Relaxed structures from a DFT study of CO adsorbed on diamond(100)-(2×1), with one H on each dimer atom

They can include metastable forms and reference structures, such as a clean host or a free molecule. Learned potentials proposed many of the starting structures, and made any amorphous part.

A slab (C129H32O), relaxed in r2SCAN+rVV10 with the first 64 atoms held:
162
Lattice="10.0616 0 0 0 10.0616 0 0 0 25" pbc="T T F"
H 0 0.053 5.001
H 2.515 0.054 5
H 5.031 0.055 5
H 7.546 0.054 5
H 0 2.539 5.028
H 2.516 2.54 5.028
H 5.031 2.541 5.029
H 7.546 2.54 5.028
H 0 5.085 5
H 2.516 5.085 5
H 5.031 5.085 5.001
H 7.546 5.085 5
H 0 7.57 5.028
H 2.517 7.57 5.029
H 5.031 7.57 5.028
H 7.545 7.57 5.029
C 0 0.473 6.012
C 2.515 0.473 6.011
C 5.031 0.474 6.012
C 7.546 0.473 6.011
C 0 2.096 6.029
C 2.515 2.097 6.029
C 5.031 2.097 6.03
C 7.546 2.097 6.029
C 0 5.504 6.012
C 2.515 5.504 6.012
C 5.031 5.504 6.012
C 7.546 5.504 6.012
C 0 7.127 6.03
C 2.516 7.127 6.03
C 5.031 7.127 6.029
C 7.546 7.127 6.03
C 1.258 0.11 6.818
C 3.773 0.11 6.818
C 6.288 0.11 6.818
C 8.804 0.11 6.818
C 1.258 2.446 6.843
C 3.773 2.446 6.844
C 6.289 2.446 6.844
C 8.804 2.446 6.843
C 1.258 5.141 6.818
C 3.773 5.141 6.819
C 6.288 5.141 6.819
C 8.804 5.141 6.818
C 1.258 7.477 6.843
C 3.774 7.477 6.843
C 6.288 7.477 6.843
C 8.804 7.477 6.843
C 1.258 3.808 7.638
C 3.773 3.808 7.638
C 6.289 3.808 7.638
C 8.804 3.808 7.638
C 1.258 8.839 7.638
C 3.773 8.839 7.638
C 6.288 8.839 7.638
C 8.804 8.839 7.638
C 1.258 1.258 7.823
C 3.773 1.258 7.823
C 6.288 1.258 7.823
C 8.804 1.258 7.823
C 1.258 6.289 7.823
C 3.773 6.289 7.824
C 6.288 6.289 7.824
C 8.804 6.289 7.823
C 0 3.808 8.563
C 2.515 3.808 8.563
C 5.031 3.808 8.563
C 7.546 3.809 8.563
C 0 8.839 8.563
C 2.515 8.839 8.563
C 5.031 8.839 8.563
C 7.546 8.839 8.563
C 0 1.261 8.675
C 2.515 1.261 8.675
C 5.031 1.261 8.675
C 7.546 1.261 8.675
C 0 6.292 8.675
C 2.515 6.292 8.675
C 5.031 6.292 8.675
C 7.546 6.292 8.675
C 0 2.556 9.457
C 2.515 2.556 9.457
C 5.031 2.556 9.457
C 7.546 2.556 9.457
C 0 7.587 9.456
C 2.515 7.587 9.457
C 5.031 7.587 9.457
C 7.546 7.587 9.456
C 0 0.008 9.569
C 2.515 0.008 9.569
C 5.031 0.008 9.569
C 7.546 0.008 9.569
C 0 5.039 9.568
C 2.515 5.039 9.569
C 5.031 5.039 9.569
C 7.546 5.039 9.569
C 1.258 2.558 10.308
C 3.773 2.558 10.308
C 6.289 2.558 10.308
C 8.804 2.558 10.308
C 1.258 7.589 10.308
C 3.773 7.589 10.308
C 6.288 7.589 10.308
C 8.804 7.589 10.307
C 1.258 0.009 10.494
C 3.773 0.009 10.494
C 6.289 0.009 10.494
C 8.804 0.009 10.494
C 1.258 5.04 10.494
C 3.773 5.04 10.494
C 6.289 5.04 10.494
C 8.804 5.04 10.494
C 1.258 1.371 11.289
C 3.773 1.371 11.289
C 6.289 1.371 11.289
C 8.804 1.371 11.289
C 1.258 3.707 11.313
C 3.773 3.707 11.313
C 6.289 3.707 11.313
C 8.804 3.707 11.313
C 1.258 6.402 11.288
C 3.773 6.402 11.289
C 6.288 6.402 11.288
C 8.804 6.402 11.288
C 1.258 8.738 11.313
C 3.773 8.738 11.313
C 6.288 8.738 11.313
C 8.804 8.738 11.313
C 0 1.722 12.103
C 2.515 1.721 12.102
C 5.031 1.721 12.102
C 7.546 1.722 12.103
C 0 3.344 12.12
C 2.515 3.344 12.12
C 5.031 3.344 12.12
C 7.546 3.344 12.12
C 0 6.752 12.101
C 2.515 6.752 12.102
C 5.031 6.752 12.102
C 7.546 6.752 12.101
C 0 8.375 12.119
C 2.515 8.375 12.12
C 5.031 8.375 12.12
C 7.546 8.375 12.119
H 0 1.281 13.105
H 2.515 1.281 13.105
H 5.031 1.281 13.105
H 7.547 1.281 13.105
H -0.001 3.764 13.131
H 2.515 3.763 13.131
H 5.031 3.763 13.131
H 7.547 3.764 13.131
H 0.001 6.305 13.101
H 2.515 6.311 13.104
H 5.031 6.311 13.104
H 7.545 6.306 13.101
H 0.001 8.796 13.129
H 2.515 8.795 13.131
H 5.031 8.794 13.131
H 7.546 8.796 13.129
C 8.809 6.824 15.55
O 8.825 7.95 15.562

A slab (C129H32O), relaxed in r2SCAN+rVV10 with the first 64 atoms held:
162
Lattice="10.0616 0 0 0 10.0616 0 0 0 25" pbc="T T F"
H 0 0.053 5.001
H 2.515 0.054 5
H 5.031 0.055 5
H 7.546 0.054 5
H 0 2.539 5.028
H 2.516 2.54 5.028
H 5.031 2.541 5.029
H 7.546 2.54 5.028
H 0 5.085 5
H 2.516 5.085 5
H 5.031 5.085 5.001
H 7.546 5.085 5
H 0 7.57 5.028
H 2.517 7.57 5.029
H 5.031 7.57 5.028
H 7.545 7.57 5.029
C 0 0.473 6.012
C 2.515 0.473 6.011
C 5.031 0.474 6.012
C 7.546 0.473 6.011
C 0 2.096 6.029
C 2.515 2.097 6.029
C 5.031 2.097 6.03
C 7.546 2.097 6.029
C 0 5.504 6.012
C 2.515 5.504 6.012
C 5.031 5.504 6.012
C 7.546 5.504 6.012
C 0 7.127 6.03
C 2.516 7.127 6.03
C 5.031 7.127 6.029
C 7.546 7.127 6.03
C 1.258 0.11 6.818
C 3.773 0.11 6.818
C 6.288 0.11 6.818
C 8.804 0.11 6.818
C 1.258 2.446 6.843
C 3.773 2.446 6.844
C 6.289 2.446 6.844
C 8.804 2.446 6.843
C 1.258 5.141 6.818
C 3.773 5.141 6.819
C 6.288 5.141 6.819
C 8.804 5.141 6.818
C 1.258 7.477 6.843
C 3.774 7.477 6.843
C 6.288 7.477 6.843
C 8.804 7.477 6.843
C 1.258 3.808 7.638
C 3.773 3.808 7.638
C 6.289 3.808 7.638
C 8.804 3.808 7.638
C 1.258 8.839 7.638
C 3.773 8.839 7.638
C 6.288 8.839 7.638
C 8.804 8.839 7.638
C 1.258 1.258 7.823
C 3.773 1.258 7.823
C 6.288 1.258 7.823
C 8.804 1.258 7.823
C 1.258 6.289 7.823
C 3.773 6.289 7.824
C 6.288 6.289 7.824
C 8.804 6.289 7.823
C 0 3.808 8.563
C 2.515 3.809 8.563
C 5.031 3.808 8.563
C 7.546 3.809 8.563
C 0 8.839 8.563
C 2.515 8.839 8.563
C 5.031 8.839 8.563
C 7.546 8.839 8.563
C 0 1.261 8.675
C 2.515 1.261 8.675
C 5.031 1.261 8.675
C 7.546 1.261 8.675
C 0 6.292 8.675
C 2.515 6.292 8.675
C 5.031 6.292 8.675
C 7.546 6.292 8.675
C 0 2.556 9.457
C 2.515 2.556 9.457
C 5.031 2.556 9.457
C 7.546 2.556 9.457
C 0 7.587 9.456
C 2.515 7.587 9.457
C 5.031 7.587 9.457
C 7.546 7.587 9.456
C 0 0.008 9.569
C 2.515 0.008 9.569
C 5.031 0.008 9.569
C 7.546 0.008 9.569
C 0 5.039 9.569
C 2.515 5.039 9.569
C 5.031 5.039 9.569
C 7.546 5.039 9.569
C 1.258 2.558 10.308
C 3.773 2.558 10.308
C 6.289 2.558 10.308
C 8.804 2.558 10.308
C 1.258 7.589 10.308
C 3.773 7.589 10.308
C 6.288 7.589 10.308
C 8.804 7.589 10.308
C 1.258 0.009 10.494
C 3.773 0.009 10.494
C 6.288 0.009 10.494
C 8.804 0.009 10.494
C 1.258 5.04 10.494
C 3.773 5.04 10.494
C 6.289 5.04 10.494
C 8.804 5.04 10.494
C 1.258 1.371 11.289
C 3.773 1.371 11.289
C 6.289 1.371 11.289
C 8.804 1.371 11.289
C 1.258 3.707 11.313
C 3.773 3.707 11.313
C 6.289 3.707 11.313
C 8.804 3.707 11.313
C 1.258 6.402 11.289
C 3.773 6.402 11.289
C 6.288 6.402 11.289
C 8.804 6.402 11.289
C 1.258 8.738 11.312
C 3.773 8.738 11.313
C 6.288 8.738 11.312
C 8.804 8.738 11.312
C 0 1.721 12.103
C 2.515 1.721 12.103
C 5.031 1.721 12.103
C 7.546 1.721 12.103
C 0 3.344 12.12
C 2.515 3.344 12.12
C 5.031 3.344 12.12
C 7.546 3.344 12.12
C 0 6.752 12.102
C 2.515 6.752 12.102
C 5.031 6.752 12.102
C 7.546 6.752 12.102
C 0 8.375 12.118
C 2.515 8.375 12.12
C 5.031 8.375 12.12
C 7.546 8.375 12.118
H -0.001 1.28 13.105
H 2.515 1.281 13.105
H 5.031 1.281 13.105
H 7.547 1.28 13.105
H 0 3.763 13.131
H 2.515 3.763 13.131
H 5.031 3.763 13.131
H 7.547 3.763 13.131
H 0.001 6.309 13.103
H 2.515 6.311 13.105
H 5.031 6.311 13.105
H 7.546 6.309 13.104
H 0.001 8.8 13.127
H 2.515 8.795 13.131
H 5.031 8.795 13.131
H 7.545 8.8 13.128
O 8.847 7.086 15.56
C 8.848 8.213 15.57

A slab (C129H32O), relaxed in r2SCAN+rVV10 with the first 64 atoms held:
162
Lattice="10.0616 0 0 0 10.0616 0 0 0 25" pbc="T T F"
H 0 0.053 5.001
H 2.515 0.054 5
H 5.031 0.055 5
H 7.546 0.054 5
H 0 2.539 5.028
H 2.516 2.54 5.028
H 5.031 2.541 5.029
H 7.546 2.54 5.028
H 0 5.085 5
H 2.516 5.085 5
H 5.031 5.085 5.001
H 7.546 5.085 5
H 0 7.57 5.028
H 2.517 7.57 5.029
H 5.031 7.57 5.028
H 7.545 7.57 5.029
C 0 0.473 6.012
C 2.515 0.473 6.011
C 5.031 0.474 6.012
C 7.546 0.473 6.011
C 0 2.096 6.029
C 2.515 2.097 6.029
C 5.031 2.097 6.03
C 7.546 2.097 6.029
C 0 5.504 6.012
C 2.515 5.504 6.012
C 5.031 5.504 6.012
C 7.546 5.504 6.012
C 0 7.127 6.03
C 2.516 7.127 6.03
C 5.031 7.127 6.029
C 7.546 7.127 6.03
C 1.258 0.11 6.818
C 3.773 0.11 6.818
C 6.288 0.11 6.818
C 8.804 0.11 6.818
C 1.258 2.446 6.843
C 3.773 2.446 6.844
C 6.289 2.446 6.844
C 8.804 2.446 6.843
C 1.258 5.141 6.818
C 3.773 5.141 6.819
C 6.288 5.141 6.819
C 8.804 5.141 6.818
C 1.258 7.477 6.843
C 3.774 7.477 6.843
C 6.288 7.477 6.843
C 8.804 7.477 6.843
C 1.258 3.808 7.638
C 3.773 3.808 7.638
C 6.289 3.808 7.638
C 8.804 3.808 7.638
C 1.258 8.839 7.638
C 3.773 8.839 7.638
C 6.288 8.839 7.638
C 8.804 8.839 7.638
C 1.258 1.258 7.823
C 3.773 1.258 7.823
C 6.288 1.258 7.823
C 8.804 1.258 7.823
C 1.258 6.289 7.823
C 3.773 6.289 7.824
C 6.288 6.289 7.824
C 8.804 6.289 7.823
C 0 3.808 8.563
C 2.515 3.808 8.563
C 5.031 3.808 8.563
C 7.546 3.809 8.563
C 0 8.839 8.563
C 2.515 8.839 8.563
C 5.031 8.839 8.563
C 7.546 8.839 8.563
C 0 1.261 8.675
C 2.515 1.261 8.675
C 5.031 1.261 8.675
C 7.546 1.261 8.675
C 0 6.292 8.675
C 2.515 6.292 8.675
C 5.031 6.292 8.675
C 7.546 6.292 8.675
C 0 2.556 9.457
C 2.515 2.556 9.457
C 5.031 2.556 9.457
C 7.546 2.556 9.457
C 0 7.587 9.456
C 2.515 7.587 9.457
C 5.031 7.587 9.457
C 7.546 7.587 9.456
C 0 0.008 9.569
C 2.515 0.008 9.569
C 5.031 0.008 9.569
C 7.546 0.008 9.569
C 0 5.039 9.568
C 2.515 5.039 9.569
C 5.031 5.039 9.569
C 7.546 5.039 9.569
C 1.258 2.558 10.308
C 3.773 2.558 10.308
C 6.289 2.558 10.308
C 8.804 2.558 10.308
C 1.258 7.589 10.308
C 3.773 7.589 10.308
C 6.288 7.589 10.308
C 8.804 7.589 10.308
C 1.258 0.009 10.494
C 3.773 0.009 10.494
C 6.289 0.009 10.494
C 8.804 0.009 10.494
C 1.258 5.04 10.494
C 3.773 5.04 10.494
C 6.289 5.04 10.494
C 8.804 5.04 10.494
C 1.258 1.371 11.289
C 3.773 1.371 11.289
C 6.289 1.371 11.289
C 8.804 1.371 11.289
C 1.258 3.707 11.313
C 3.773 3.707 11.313
C 6.289 3.707 11.313
C 8.804 3.707 11.313
C 1.258 6.402 11.288
C 3.773 6.402 11.289
C 6.288 6.402 11.289
C 8.804 6.402 11.288
C 1.258 8.738 11.313
C 3.773 8.738 11.313
C 6.288 8.738 11.313
C 8.804 8.738 11.313
C 0 1.722 12.103
C 2.515 1.721 12.103
C 5.031 1.721 12.103
C 7.546 1.722 12.103
C 0 3.344 12.12
C 2.515 3.344 12.12
C 5.031 3.344 12.12
C 7.546 3.344 12.12
C 0 6.752 12.101
C 2.515 6.752 12.102
C 5.031 6.752 12.102
C 7.546 6.752 12.101
C 0 8.375 12.119
C 2.515 8.375 12.12
C 5.031 8.375 12.12
C 7.546 8.375 12.12
H 0 1.281 13.105
H 2.515 1.281 13.105
H 5.031 1.281 13.105
H 7.547 1.281 13.105
H -0.001 3.764 13.131
H 2.515 3.763 13.131
H 5.031 3.763 13.131
H 7.547 3.764 13.131
H 0.002 6.305 13.101
H 2.515 6.311 13.104
H 5.031 6.311 13.105
H 7.545 6.306 13.101
H 0.001 8.796 13.129
H 2.515 8.795 13.131
H 5.031 8.794 13.131
H 7.546 8.796 13.13
C 8.862 6.802 15.551
O 8.877 7.928 15.572

A slab (C129H32O), relaxed in r2SCAN+rVV10 with the first 64 atoms held:
162
Lattice="10.0616 0 0 0 10.0616 0 0 0 25" pbc="T T F"
H 0 0.053 5.001
H 2.515 0.054 5
H 5.031 0.055 5
H 7.546 0.054 5
H 0 2.539 5.028
H 2.516 2.54 5.028
H 5.031 2.541 5.029
H 7.546 2.54 5.028
H 0 5.085 5
H 2.516 5.085 5
H 5.031 5.085 5.001
H 7.546 5.085 5
H 0 7.57 5.028
H 2.517 7.57 5.029
H 5.031 7.57 5.028
H 7.545 7.57 5.029
C 0 0.473 6.012
C 2.515 0.473 6.011
C 5.031 0.474 6.012
C 7.546 0.473 6.011
C 0 2.096 6.029
C 2.515 2.097 6.029
C 5.031 2.097 6.03
C 7.546 2.097 6.029
C 0 5.504 6.012
C 2.515 5.504 6.012
C 5.031 5.504 6.012
C 7.546 5.504 6.012
C 0 7.127 6.03
C 2.516 7.127 6.03
C 5.031 7.127 6.029
C 7.546 7.127 6.03
C 1.258 0.11 6.818
C 3.773 0.11 6.818
C 6.288 0.11 6.818
C 8.804 0.11 6.818
C 1.258 2.446 6.843
C 3.773 2.446 6.844
C 6.289 2.446 6.844
C 8.804 2.446 6.843
C 1.258 5.141 6.818
C 3.773 5.141 6.819
C 6.288 5.141 6.819
C 8.804 5.141 6.818
C 1.258 7.477 6.843
C 3.774 7.477 6.843
C 6.288 7.477 6.843
C 8.804 7.477 6.843
C 1.258 3.808 7.638
C 3.773 3.808 7.638
C 6.289 3.808 7.638
C 8.804 3.808 7.638
C 1.258 8.839 7.638
C 3.773 8.839 7.638
C 6.288 8.839 7.638
C 8.804 8.839 7.638
C 1.258 1.258 7.823
C 3.773 1.258 7.823
C 6.288 1.258 7.823
C 8.804 1.258 7.823
C 1.258 6.289 7.823
C 3.773 6.289 7.824
C 6.288 6.289 7.824
C 8.804 6.289 7.823
C 0 3.809 8.563
C 2.515 3.809 8.563
C 5.031 3.809 8.563
C 7.546 3.809 8.563
C 0 8.839 8.563
C 2.515 8.839 8.563
C 5.031 8.839 8.563
C 7.546 8.839 8.563
C 0 1.261 8.675
C 2.515 1.261 8.675
C 5.031 1.261 8.675
C 7.546 1.261 8.675
C 0 6.292 8.675
C 2.515 6.292 8.675
C 5.031 6.292 8.675
C 7.546 6.292 8.675
C 0 2.556 9.456
C 2.515 2.556 9.457
C 5.031 2.556 9.456
C 7.546 2.556 9.456
C 0 7.587 9.457
C 2.515 7.587 9.457
C 5.031 7.587 9.457
C 7.546 7.587 9.457
C 0 0.008 9.569
C 2.515 0.008 9.569
C 5.031 0.008 9.569
C 7.546 0.008 9.569
C 0 5.039 9.569
C 2.515 5.039 9.569
C 5.031 5.039 9.569
C 7.546 5.039 9.569
C 1.258 2.558 10.308
C 3.773 2.558 10.308
C 6.289 2.558 10.308
C 8.804 2.558 10.307
C 1.258 7.589 10.308
C 3.773 7.589 10.309
C 6.288 7.589 10.308
C 8.804 7.589 10.308
C 1.258 0.009 10.494
C 3.773 0.009 10.494
C 6.289 0.009 10.494
C 8.804 0.009 10.494
C 1.258 5.04 10.494
C 3.773 5.04 10.494
C 6.289 5.04 10.494
C 8.804 5.04 10.494
C 1.258 1.371 11.289
C 3.773 1.371 11.289
C 6.289 1.371 11.289
C 8.804 1.371 11.289
C 1.258 3.707 11.313
C 3.773 3.707 11.313
C 6.289 3.707 11.312
C 8.804 3.707 11.312
C 1.258 6.402 11.289
C 3.773 6.402 11.29
C 6.289 6.402 11.289
C 8.804 6.402 11.289
C 1.258 8.738 11.313
C 3.773 8.738 11.313
C 6.289 8.738 11.313
C 8.804 8.738 11.313
C 0 1.721 12.102
C 2.515 1.721 12.102
C 5.031 1.722 12.102
C 7.547 1.722 12.102
C 0 3.344 12.119
C 2.515 3.344 12.119
C 5.031 3.344 12.118
C 7.547 3.344 12.118
C 0 6.752 12.103
C 2.515 6.752 12.103
C 5.031 6.752 12.103
C 7.546 6.752 12.103
C 0 8.375 12.12
C 2.515 8.375 12.12
C 5.031 8.375 12.12
C 7.546 8.375 12.12
H 0 1.28 13.104
H 2.516 1.28 13.105
H 5.03 1.278 13.104
H 7.547 1.278 13.103
H -0.001 3.764 13.13
H 2.516 3.764 13.131
H 5.03 3.769 13.128
H 7.548 3.769 13.127
H 0 6.311 13.105
H 2.515 6.312 13.105
H 5.032 6.311 13.105
H 7.546 6.311 13.105
H 0 8.794 13.131
H 2.515 8.794 13.131
H 5.031 8.794 13.131
H 7.546 8.794 13.131
O 6.324 2.056 15.558
C 6.323 3.183 15.568
